Relaxed structures from a DFT study of these cases:
- tricarbonyl(2,3-dimethylbutadiene)ruthenium adsorbed on a full inhibitor layer of butylphosphonic acid (bound by BuPO3H2 + OH* → PC4H10O3* + H2O; 3.4 per nm²) on amorphous SiO2 with 4.1 OH per nm²
- the reaction [C4H10O3P]* + Ru(dmbd)(CO)3 → [C4H10O3P]Ru(dmbd)(CO)2* + CO (Ru(dmbd)(CO)3 = tricarbonyl(2,3-dimethylbutadiene)ruthenium) at a full inhibitor layer of butylphosphonic acid (bound by BuPO3H2 + OH* → PC4H10O3* + H2O; 3.4 per nm²) on amorphous SiO2 with 4.1 OH per nm²
- the reaction Ru(dmbd)(CO)3 → Ru(dmbd)(CO)2* + CO (Ru(dmbd)(CO)3 = tricarbonyl(2,3-dimethylbutadiene)ruthenium) at a full inhibitor layer of butylphosphonic acid (bound by BuPO3H2 + OH* → PC4H10O3* + H2O; 3.4 per nm²) on amorphous SiO2 with 4.1 OH per nm²
- the reaction O-H* + Ru(dmbd)(CO)3 → O-Ru(CO)3(dmbd·H)* (Ru(dmbd)(CO)3 = tricarbonyl(2,3-dimethylbutadiene)ruthenium) at a full inhibitor layer of butylphosphonic acid (bound by BuPO3H2 + OH* → PC4H10O3* + H2O; 3.4 per nm²) on amorphous SiO2 with 4.1 OH per nm²
- tricarbonyl(2,3-dimethylbutadiene)ruthenium adsorbed on a full inhibitor layer of butylphosphonic acid (bound by BuPO3H2 + OH* → PC4H10O3* + H2O; 3.4 per nm²), less one molecule per cell, on amorphous SiO2 with 4.1 OH per nm²
- the reaction [C4H10O3P]* + Ru(dmbd)(CO)3 → [C4H10O3P]Ru(dmbd)(CO)2* + CO (Ru(dmbd)(CO)3 = tricarbonyl(2,3-dimethylbutadiene)ruthenium) at a full inhibitor layer of butylphosphonic acid (bound by BuPO3H2 + OH* → PC4H10O3* + H2O; 3.4 per nm²), less one molecule per cell, on amorphous SiO2 with 4.1 OH per nm²
- the reaction O-H* + Ru(dmbd)(CO)3 → O-Ru(CO)3(dmbd·H)* (Ru(dmbd)(CO)3 = tricarbonyl(2,3-dimethylbutadiene)ruthenium) at a full inhibitor layer of butylphosphonic acid (bound by BuPO3H2 + OH* → PC4H10O3* + H2O; 3.4 per nm²), less one molecule per cell, on amorphous SiO2 with 4.1 OH per nm²
- the reaction Ru(dmbd)(CO)3 → Ru(dmbd)(CO)2* + CO (Ru(dmbd)(CO)3 = tricarbonyl(2,3-dimethylbutadiene)ruthenium) at a full inhibitor layer of butylphosphonic acid (bound by BuPO3H2 + OH* → PC4H10O3* + H2O; 3.4 per nm²), less one molecule per cell, on amorphous SiO2 with 4.1 OH per nm²

They can include metastable forms and reference structures, such as a clean host or a free molecule. Learned potentials proposed many of the starting structures, and made any amorphous part.

A slab (C16H48O68P4Si29), relaxed in r2SCAN+rVV10 with the first 34 atoms held:
165
Lattice="12.0481 0 0 -0.1842 12.0409 0 0 0 30" pbc="T T F"
H 6.495 8.504 6
H 1.397 2.37 6.221
H 5.891 4.253 6.189
H 11.44 11.547 6.236
O 0.269 11.591 6.618
O 0.771 2.226 6.933
O 8.161 3.645 7.092
H 10.633 4.226 7.212
Si 6.606 3.958 7.436
Si 6.571 8.685 7.449
Si 0.771 0.764 7.654
O 7.192 10.182 7.744
H 2.94 4.14 7.884
Si 9.444 3.98 8.027
O 5.941 2.668 8.148
O 7.549 7.546 8.092
O 5.076 8.57 8.086
O 2.237 0.405 8.21
O 6.488 5.182 8.481
O 9.145 0.083 8.704
O 11.695 0.874 8.784
O 9.067 5.368 8.81
O 3.884 10.753 8.875
O 9.703 2.679 8.951
Si 7.654 6.183 8.968
Si 7.948 10.878 9.001
Si 3.326 0.06 9.346
Si 10.2 1.178 9.301
Si 4.285 9.267 9.312
O 8.806 9.659 9.647
O 2.968 8.441 9.835
O 6.863 11.426 10.101
O 5.329 9.28 10.562
O 2.308 11.819 10.685
Si 3 4.297 9.329
O 2.986 5.892 9.467
O 4.469 1.167 9.661
Si 5.352 2.523 9.658
O 4.373 3.753 9.985
O 1.796 3.581 10.146
O 7.324 6.453 10.522
Si 2.85 7.024 10.58
O 6.53 2.652 10.776
O 10.339 1.104 10.905
Si 9.191 9.486 11.219
O 1.416 6.801 11.311
O 10.673 10.023 11.491
O 11.732 3.285 11.554
O 4.143 7.026 11.57
Si 1.302 3.309 11.669
O 9.017 7.976 11.74
Si 7.089 11.494 11.709
O 9.037 3.172 11.784
Si 10.458 2.37 11.925
Si 4.985 8.385 11.915
O 7.919 0.881 12.046
Si 7.592 2.454 11.978
Si 7.691 7.067 11.964
Si 2.006 0.286 12.136
O 8.172 10.376 12.105
O 1.962 1.918 12.214
O 0.319 11.815 12.356
O 6.425 7.943 12.511
O 1.725 4.566 12.633
O 5.849 11.315 12.729
Si 1.197 6.103 12.765
Si 11.425 10.6 12.797
O 3.999 9.238 12.87
O 8.051 5.922 13.027
O 0.255 9.35 13.323
O 2.744 11.599 13.255
O 10.779 1.803 13.396
O 11.734 6.096 13.377
O 7.014 2.819 13.466
O 1.949 7.168 13.755
H 5.729 4.363 13.906
O 10.371 11.23 13.889
Si 3.37 10.27 13.952
O 5.324 5.212 14.157
Si 1.145 8.469 14.353
Si 5.933 11.319 14.388
Si 10.276 0.71 14.452
Si 8.585 5.61 14.521
O 9.224 4.14 14.558
H 8 10.45 14.612
O 8.714 1.005 14.715
Si 7.362 1.894 14.792
O 6.179 0.807 14.887
Si 11.326 6.468 14.922
H 5.849 8.014 14.919
O 2.285 9.48 14.88
O 7.099 10.347 14.93
O 4.547 10.722 14.94
O 9.729 6.688 14.981
H 4.194 7.443 15.165
O 0.062 7.832 15.385
H 9.544 3.929 15.494
P 5.751 5.755 15.586
O 7.34 5.801 15.566
C 5.201 7.448 15.593
O 11.104 0.9 15.831
O 11.872 5.288 15.901
O 7.326 2.838 16.105
H 2.045 11.663 16.196
H 11.774 10.479 16.261
O 5.236 4.977 16.732
H 4.855 9.108 16.878
O 10.009 3.946 16.968
C 5.206 8.079 16.99
H 7.325 8.464 16.971
P 11.378 4.487 17.189
P 10.943 0.298 17.312
H 5.104 3.469 17.282
C 11.707 10.81 17.302
C 2.009 11.871 17.27
H 4.296 0.379 17.365
H 1.824 0.855 17.373
O 0.43 3.425 17.414
O 9.296 11.849 17.445
H 10.529 7.299 17.489
P 6.915 2.461 17.613
O 5.356 2.559 17.622
H 4.483 7.557 17.625
H 8.683 0.419 17.677
C 6.571 8.089 17.672
H 0.036 2.539 17.778
H 11.093 10.071 17.82
H 3.777 10.74 17.792
H 6.858 7.061 17.922
H 1.484 9.896 17.919
C 1.045 10.9 17.94
C 3.404 11.764 17.868
O 7.39 1.102 17.976
H 7.607 4.682 17.998
O 11.415 1.316 18.284
C 11.467 5.656 18.544
H 9.449 6.413 18.544
C 10.466 6.811 18.467
C 7.558 3.788 18.624
H 0.45 6.026 18.576
H 6.428 10.002 18.683
H 8.585 3.521 18.879
C 6.57 8.947 18.93
H 3.396 12.037 18.926
H 0.936 11.174 18.994
H 11.701 8.292 19.419
H 9.995 8.695 19.365
H 11.318 5.065 19.453
C 10.696 7.873 19.542
H 7.514 8.859 19.473
H 5.694 4.313 19.574
H 5.769 8.645 19.612
C 6.712 4.048 19.871
H 7.395 6.069 20.084
H 6.635 3.137 20.474
C 7.303 5.173 20.71
H 8.32 4.902 21.013
C 10.522 7.371 20.969
H 9.519 6.967 21.118
H 11.239 6.586 21.216
H 5.45 5.785 21.647
H 10.665 8.18 21.687
C 6.462 5.496 21.937
H 6.892 6.318 22.512
H 6.383 4.63 22.597
